Relaxed structures: P-43m Cu3TaSe4(110) on I-42d CuGaSe2(110)

2 cells of Cu3TaSe4(110) on 2 of CuGaSe2(110), with [1-10] along [1-10]; the film is strained by −0.4% and −1.8% in the plane and +0.9% along its normal. The learned potential PET-MAD placed the film on the substrate, for up to three pairs of terminations. DFT then relaxed up to 6 Å on each side of the interface, with the rest of the substrate held and the rest of the film rigid, and the same atoms of each slab alone.

The interface (54 Cu, 24 Ga, 88 Se and 10 Ta atoms), relaxed in r2SCAN+rVV10:
176
Lattice="4.6083 6.4309 0 -8.9742 6.4309 0 0 0 57.6" pbc="T T F"
Se -3.401 2.473 6.725
Se -5.584 8.904 6.725
Se -7.938 5.701 7.066
Se -1.146 5.7 7.066
Ga -5.898 6.819 7.645
Ga 0.893 6.819 7.645
Cu -1.494 3.41 7.67
Cu -3.676 9.841 7.67
Cu -6.474 9.459 8.866
Cu 0.317 9.459 8.866
Se 0.098 2.423 9.079
Se -4.485 5.522 9.075
Se 2.306 5.522 9.075
Ga -2.25 6.434 9.064
Ga 4.541 6.435 9.064
Se -2.085 8.853 9.079
Ga -1.067 3.226 11.034
Cu -5.586 6.423 11.02
Cu 1.205 6.423 11.02
Se -5.537 8.832 11.01
Se 1.254 8.832 11.01
Ga -3.25 9.657 11.034
Se -7.863 5.647 11.054
Se -1.071 5.647 11.054
Cu 0 0 13.013
Se 0.021 2.399 13.028
Ga -4.487 3.215 13.013
Ga 2.304 3.215 13.013
Se -4.448 5.639 12.998
Se 2.343 5.639 12.998
Cu -2.183 6.431 13.013
Se -2.161 8.83 13.028
Se -3.356 2.424 15.006
Cu -1.091 3.215 14.991
Se -1.07 5.615 14.976
Ga -5.579 6.431 14.991
Ga 1.213 6.431 14.991
Se -5.539 8.855 15.006
Cu -3.274 9.646 14.991
Se -3.253 12.045 14.976
Ga 0 0 16.969
Se 0.039 2.424 16.954
Cu -4.487 3.215 16.969
Cu 2.304 3.215 16.969
Se -4.466 5.615 16.984
Se 2.326 5.615 16.984
Ga -2.183 6.431 16.969
Se -2.144 8.855 16.954
Ga -1.091 3.215 18.947
Cu -5.579 6.431 18.947
Cu 1.213 6.431 18.947
Se -5.557 8.83 18.932
Se 1.234 8.83 18.932
Ga -3.274 9.646 18.947
Se -7.843 5.639 18.962
Se -1.052 5.639 18.962
Cu 0 0 20.925
Se 0.021 2.399 20.94
Ga -4.487 3.215 20.925
Ga 2.304 3.215 20.925
Se -4.448 5.639 20.909
Se 2.343 5.639 20.909
Cu -2.183 6.431 20.925
Se -2.161 8.83 20.94
Se -3.356 2.424 22.918
Cu -1.091 3.215 22.903
Se -1.07 5.615 22.887
Ga -5.579 6.431 22.903
Ga 1.213 6.431 22.903
Se -5.539 8.855 22.918
Cu -3.274 9.646 22.903
Se -3.253 12.045 22.887
Ga 0.002 0.014 24.87
Se 0.028 2.436 24.865
Cu 2.298 3.205 24.887
Se -4.452 5.609 24.899
Se 2.33 5.608 24.895
Ga -2.174 6.428 24.88
Se -2.155 8.852 24.859
Cu 0.113 9.637 24.885
Se -7.767 5.606 26.802
Se -5.616 8.72 26.839
Se 1.254 8.796 26.829
Ga -3.386 9.619 26.814
Ga -1.069 3.229 26.89
Se -1.053 5.654 26.882
Cu 1.225 6.374 26.886
Cu -5.408 6.258 27.021
Cu -0.158 0.274 28.324
Ga -4.734 3.668 28.263
Ga 2.182 3.374 28.661
Cu -2.396 6.386 28.712
Se 2.404 5.729 28.846
Se -2.152 8.83 28.751
Se -0.049 2.509 28.944
Se -4.605 5.745 29.183
Cu -3.37 9.186 30.702
Se -1.186 5.698 30.802
Cu 1.154 5.956 30.775
Se -5.714 8.813 30.757
Se -0.178 2.404 32.788
Cu 2.103 3.182 32.812
Ta -0.134 4.816 32.819
Se -4.602 5.628 32.84
Cu -2.334 6.466 32.834
Ta -4.617 8.024 32.814
Se -2.303 8.883 32.805
Se 2.216 5.596 32.86
Cu -1.234 3.191 34.816
Se -1.255 5.629 34.843
Cu -5.708 6.413 34.827
Cu 1.033 6.401 34.831
Se -5.746 8.839 34.821
Se 1.068 8.833 34.81
Cu -3.464 9.639 34.818
Se -3.414 12.063 34.811
Se -0.099 2.409 36.817
Se -4.586 5.624 36.817
Se 2.167 5.576 36.819
Cu 4.445 6.411 36.82
Ta 2.205 8.022 36.816
Se -2.32 8.791 36.819
Cu -0.042 9.626 36.82
Ta -2.283 11.237 36.816
Cu -1.241 3.191 38.822
Se -1.232 5.618 38.816
Cu -5.728 6.406 38.822
Cu 1.062 6.409 38.822
Se -5.719 8.833 38.816
Se 1.075 8.836 38.827
Cu -3.425 9.624 38.822
Se -3.412 12.051 38.827
Se -0.138 2.36 40.828
Cu 2.141 3.195 40.829
Ta -0.1 4.806 40.825
Se -4.625 5.576 40.828
Se 2.205 5.624 40.826
Cu -2.346 6.411 40.829
Ta -4.587 8.022 40.825
Se -2.282 8.84 40.826
Cu -1.242 3.194 42.831
Se -1.229 5.62 42.837
Cu -5.729 6.409 42.831
Cu 1.063 6.406 42.831
Se -5.716 8.836 42.837
Se 1.073 8.833 42.825
Cu -3.424 9.621 42.831
Se -3.414 12.049 42.825
Se -0.099 2.409 44.835
Se -4.586 5.624 44.835
Se 2.167 5.576 44.837
Cu 4.445 6.411 44.838
Ta 2.205 8.022 44.834
Se -2.32 8.791 44.837
Cu -0.042 9.626 44.838
Ta -2.283 11.237 44.834
Cu 1.005 6.41 46.8
Se 1.071 8.836 46.841
Cu -3.482 9.626 46.8
Se -3.416 12.052 46.841
Cu -1.209 3.13 46.868
Se -1.253 5.574 46.862
Cu -5.696 6.346 46.868
Se -5.741 8.789 46.862
Se 2.245 5.66 48.739
Se -2.242 8.875 48.739
Se -0.125 2.39 48.903
Cu 2.156 3.217 48.855
Ta -0.106 4.795 48.881
Se -4.612 5.606 48.903
Cu -2.332 6.432 48.855
Ta -4.593 8.011 48.881
Cu 0.923 6.664 50.362
Cu -3.564 9.88 50.362
Se -1.153 5.807 50.875
Se -5.64 9.023 50.875

The strained slab of P-43m Cu3TaSe4(110) alone (30 Cu, 40 Se and 10 Ta atoms), relaxed in r2SCAN+rVV10:
80
Lattice="4.6083 6.4309 0 -8.9742 6.4309 0 0 0 33.6" pbc="T T F"
Se -1.152 5.775 6.759
Se -5.643 8.989 6.76
Cu 0.957 6.593 7.215
Cu -3.535 9.812 7.215
Se -0.126 2.405 8.725
Se -4.611 5.62 8.724
Cu 2.156 3.227 8.774
Ta -0.104 4.812 8.771
Cu -2.33 6.445 8.771
Ta -4.592 8.027 8.771
Se 2.256 5.663 8.891
Se -2.233 8.881 8.89
Cu -1.21 3.162 10.755
Se -1.265 5.596 10.786
Cu -5.696 6.376 10.755
Cu 1.005 6.405 10.824
Se -5.752 8.81 10.787
Se 1.073 8.838 10.786
Cu -3.482 9.62 10.824
Se -3.414 12.053 10.786
Se -0.095 2.412 12.791
Se -4.582 5.628 12.791
Se 2.171 5.579 12.794
Cu 4.449 6.414 12.795
Ta 2.209 8.025 12.791
Se -2.316 8.794 12.794
Cu -0.038 9.63 12.795
Ta -2.278 11.241 12.791
Cu -1.236 3.194 14.796
Se -1.227 5.621 14.791
Cu -5.723 6.409 14.796
Cu 1.066 6.412 14.797
Se -5.714 8.837 14.791
Se 1.079 8.839 14.802
Cu -3.421 9.628 14.797
Se -3.407 12.055 14.802
Se -0.133 2.364 16.803
Cu 2.145 3.199 16.804
Ta -0.095 4.81 16.8
Se -4.62 5.579 16.803
Se 2.209 5.628 16.8
Cu -2.342 6.414 16.804
Ta -4.582 8.025 16.8
Se -2.278 8.843 16.8
Cu -1.238 3.197 18.806
Se -1.225 5.624 18.811
Cu -5.725 6.412 18.806
Cu 1.068 6.409 18.806
Se -5.712 8.839 18.811
Se 1.077 8.837 18.8
Cu -3.419 9.625 18.806
Se -3.41 12.052 18.8
Se -0.095 2.412 20.809
Se -4.582 5.628 20.809
Se 2.171 5.579 20.812
Cu 4.449 6.414 20.813
Ta 2.209 8.025 20.809
Se -2.316 8.794 20.812
Cu -0.038 9.63 20.813
Ta -2.278 11.241 20.809
Cu -1.205 3.134 22.843
Se -1.249 5.577 22.837
Cu -5.692 6.349 22.843
Cu 1.01 6.413 22.775
Se -5.736 8.792 22.837
Se 1.075 8.84 22.816
Cu -3.477 9.629 22.775
Se -3.412 12.055 22.816
Se 2.25 5.663 24.714
Se -2.237 8.879 24.714
Cu 2.16 3.22 24.83
Cu -2.327 6.436 24.83
Se -0.121 2.393 24.878
Ta -0.101 4.798 24.855
Se -4.608 5.609 24.878
Ta -4.589 8.014 24.855
Cu 0.928 6.667 26.336
Cu -3.559 9.883 26.336
Se -1.148 5.811 26.849
Se -5.635 9.026 26.849
